Relaxed structures: monolayer ZrS2 on ZrTe2

The learned potential PET-MAD placed the sheet on the contact. DFT then relaxed the sheet and the contact's outer planes.

The sheet on a slab of the contact (S38Te64Zr51), relaxed in r2SCAN+rVV10:
153
Lattice="-1.8391 -15.9267 0 12.8734 -9.556 0 0 0 30.7485" pbc="T T F"
Te 10.115 -23.359 7.11
Te 6.897 -20.97 7.11
Te 10.575 -19.378 7.11
Te 3.678 -18.581 7.11
Te 7.356 -16.988 7.11
Te 0.46 -16.192 7.11
Te 11.034 -15.396 7.11
Te 4.138 -14.6 7.11
Te 7.816 -13.007 7.11
Te 0.92 -12.21 7.11
Te 11.494 -11.414 7.11
Te 4.598 -10.618 7.11
Te 8.276 -9.025 7.11
Te 1.379 -8.229 7.11
Te 5.057 -6.636 7.11
Te 1.839 -4.247 7.11
Zr 9.195 -21.236 8.876
Zr 5.977 -18.847 8.876
Zr 9.655 -17.254 8.876
Zr 2.759 -16.458 8.876
Zr 6.437 -14.865 8.876
Zr -0.46 -14.069 8.876
Zr 10.115 -13.272 8.876
Zr 3.218 -12.476 8.876
Zr 6.897 -10.883 8.876
Zr 0 -10.087 8.876
Zr 10.575 -9.291 8.876
Zr 3.678 -8.494 8.876
Zr 7.356 -6.902 8.876
Zr 0.46 -6.105 8.876
Zr 4.138 -4.513 8.876
Zr 0.92 -2.124 8.876
Te 8.276 -19.112 10.635
Te 5.057 -16.723 10.635
Te 8.736 -15.13 10.635
Te 1.839 -14.334 10.635
Te 5.517 -12.741 10.635
Te -1.379 -11.945 10.635
Te 9.195 -11.149 10.635
Te 2.299 -10.352 10.635
Te 5.977 -8.76 10.635
Te -0.92 -7.963 10.635
Te 9.655 -7.167 10.635
Te 2.759 -6.371 10.635
Te 6.437 -4.778 10.635
Te -0.46 -3.982 10.635
Te 3.218 -2.389 10.635
Te 0 0 10.635
Te 6.898 -20.971 13.847
Te 11.496 -11.41 13.847
Te 4.604 -10.616 13.847
Te 10.118 -23.36 13.854
Te 10.578 -19.375 13.854
Te 3.677 -18.576 13.853
Te 7.364 -16.985 13.851
Te 0.468 -16.189 13.853
Te 11.038 -15.396 13.854
Te 4.139 -14.603 13.853
Te 7.817 -13.004 13.854
Te 0.919 -12.206 13.851
Te 8.279 -9.024 13.854
Te 1.381 -8.227 13.854
Te 5.062 -6.633 13.854
Te 1.841 -4.25 13.851
Zr 9.191 -21.235 15.611
Zr 5.983 -18.843 15.603
Zr 9.662 -17.257 15.62
Zr 2.761 -16.456 15.626
Zr 6.437 -14.866 15.618
Zr -0.453 -14.068 15.617
Zr 10.12 -13.263 15.611
Zr 3.217 -12.473 15.604
Zr 6.899 -10.882 15.617
Zr 0.006 -10.079 15.619
Zr 10.579 -9.289 15.617
Zr 3.686 -8.498 15.611
Zr 7.359 -6.899 15.617
Zr 0.456 -6.104 15.619
Zr 4.14 -4.507 15.617
Zr 0.923 -2.126 15.604
Te 11.488 -21.495 17.36
Te 4.602 -20.69 17.369
Te 8.276 -19.114 17.379
Te 5.064 -16.732 17.38
Te -1.825 -15.932 17.368
Te 8.747 -15.122 17.36
Te 1.849 -14.324 17.38
Te 5.508 -12.745 17.368
Te 9.193 -11.142 17.379
Te 2.306 -10.351 17.379
Te 5.988 -8.755 17.379
Te -0.917 -7.962 17.392
Te 9.656 -7.174 17.379
Te 2.763 -6.379 17.359
Te -0.459 -3.977 17.379
Te 3.21 -2.385 17.38
S 8.287 -21.784 20.816
S 2.767 -18.603 20.812
S 6.433 -18.595 20.807
S 10.124 -18.599 20.803
S 0.916 -15.418 20.812
S 4.6 -15.407 20.813
S 8.271 -15.413 20.839
S 11.954 -15.42 20.803
S -0.915 -12.236 20.839
S 2.76 -12.237 20.807
S 6.453 -12.229 20.825
S 10.113 -12.237 20.815
S 0.918 -9.038 20.804
S 4.595 -9.037 20.815
S 8.278 -9.043 20.797
S 11.949 -9.032 20.825
S 2.765 -5.853 20.839
S 6.432 -5.87 20.824
S 0.929 -2.67 20.807
Zr 8.278 -19.66 22.249
Zr 2.761 -16.476 22.248
Zr 11.958 -13.291 22.249
Zr 2.76 -10.106 22.249
Zr 10.116 -22.845 22.282
Zr 4.602 -19.662 22.26
Zr -0.919 -16.477 22.261
Zr 6.436 -16.477 22.268
Zr 10.118 -16.478 22.258
Zr 0.925 -13.293 22.268
Zr 4.6 -13.288 22.261
Zr 8.28 -13.29 22.282
Zr -0.916 -10.103 22.258
Zr 6.44 -10.104 22.252
Zr 10.116 -10.105 22.253
Zr 0.92 -6.919 22.259
Zr 4.6 -6.922 22.281
Zr 8.279 -6.921 22.252
Zr 2.761 -3.731 22.268
S 6.444 -20.723 23.692
S 10.115 -20.712 23.701
S 0.924 -17.533 23.7
S 4.595 -17.539 23.7
S 8.279 -17.544 23.697
S -0.914 -14.359 23.708
S 2.764 -14.357 23.7
S 6.432 -14.352 23.708
S 10.128 -14.356 23.701
S 0.928 -11.164 23.697
S 4.598 -11.163 23.692
S 8.279 -11.158 23.703
S 11.954 -11.171 23.692
S -0.917 -7.982 23.701
S 2.753 -7.99 23.701
S 6.446 -7.988 23.702
S 10.108 -7.985 23.703
S 0.916 -4.793 23.697
S 4.604 -4.791 23.707

The sheet on a slab of the contact (S26Te48Zr37), relaxed in r2SCAN+rVV10:
111
Lattice="-3.6781 12.7414 0 -9.1953 -9.556 0 0 0 31.215" pbc="T T F"
Te -6.13 -6.371 7.176
Te -8.889 -3.716 7.176
Te -5.211 -2.655 7.176
Te -1.533 -1.593 7.176
Te -7.969 0 7.176
Te -4.291 1.062 7.176
Te -0.613 2.124 7.176
Te -10.728 2.654 7.176
Te -7.05 3.716 7.176
Te -3.372 4.778 7.176
Te -6.13 7.432 7.176
Te -2.452 8.494 7.176
Zr -7.663 -7.963 9.027
Zr -6.743 -4.247 9.027
Zr -3.065 -3.185 9.027
Zr -9.502 -1.593 9.027
Zr -5.824 -0.531 9.027
Zr -2.146 0.531 9.027
Zr -8.582 2.124 9.027
Zr -4.904 3.185 9.027
Zr -1.226 4.247 9.027
Zr -7.663 5.84 9.027
Zr -3.985 6.902 9.027
Zr -3.065 10.618 9.027
Te -8.276 -5.84 10.867
Te -4.598 -4.778 10.867
Te -7.356 -2.124 10.867
Te -3.678 -1.062 10.867
Te 0 0 10.867
Te -10.115 0.531 10.867
Te -6.437 1.593 10.867
Te -2.759 2.654 10.867
Te -9.195 4.247 10.867
Te -5.517 5.309 10.867
Te -1.839 6.371 10.867
Te -4.598 9.025 10.867
Te -9.804 -7.436 14.066
Te -8.871 -3.72 14.071
Te -5.202 -2.656 14.082
Te -11.641 -1.068 14.066
Te -7.959 0.006 14.066
Te -4.287 1.066 14.065
Te -10.729 2.656 14.068
Te -7.046 3.728 14.074
Te -3.362 4.777 14.066
Te -9.801 6.373 14.084
Te -6.128 7.43 14.084
Te -5.215 11.141 14.071
Zr -7.666 -7.966 15.917
Zr -10.41 -5.314 15.909
Zr -6.733 -4.247 15.931
Zr -9.488 -1.593 15.906
Zr -5.816 -0.521 15.914
Zr -2.146 0.53 15.908
Zr -8.581 2.131 15.91
Zr -4.896 3.192 15.91
Zr -7.658 5.842 15.935
Zr -3.973 6.895 15.917
Zr -6.74 9.554 15.931
Zr -3.065 10.611 15.908
Te -10.111 0.53 17.74
Te -8.272 -5.841 17.77
Te -11.011 -3.193 17.752
Te -7.34 -2.109 17.76
Te -3.673 -1.056 17.769
Te -0.009 -0.011 17.755
Te -6.433 1.609 17.755
Te -2.751 2.654 17.762
Te -9.207 4.249 17.766
Te -5.507 5.305 17.772
Te -8.269 7.964 17.789
Te -4.588 9.009 17.763
S -6.362 -5.854 21.167
S -10.04 -5.838 21.187
S -8.221 -2.653 21.217
S -4.528 -2.662 21.171
S -6.38 0.506 21.218
S -2.676 0.517 21.186
S -11.856 3.697 21.215
S -8.199 3.684 21.209
S -4.53 3.704 21.186
S -6.356 6.898 21.168
S -2.685 6.917 21.221
S -4.501 10.089 21.214
S -10.037 0.52 21.264
Zr -8.198 -6.912 22.63
Zr -6.362 -3.73 22.621
Zr -4.523 -0.542 22.633
Zr -2.683 2.646 22.624
Zr -8.196 5.831 22.613
Zr -4.523 5.833 22.633
Zr -6.364 9.02 22.618
Zr -10.043 -3.728 22.659
Zr -8.2 -0.545 22.696
Zr -0.844 -0.535 22.655
Zr -10.034 2.647 22.69
Zr -6.356 2.644 22.655
Zr -2.686 9.019 22.696
S -8.192 -4.794 24.076
S -10.044 -1.618 24.123
S -6.342 -1.624 24.089
S -2.69 -1.607 24.074
S -11.888 1.598 24.119
S -8.183 1.589 24.119
S -4.51 1.578 24.076
S -0.845 1.597 24.075
S -10.029 4.795 24.084
S -6.363 4.778 24.073
S -2.696 4.76 24.077
S -4.55 7.949 24.088
S -8.2 7.952 24.057
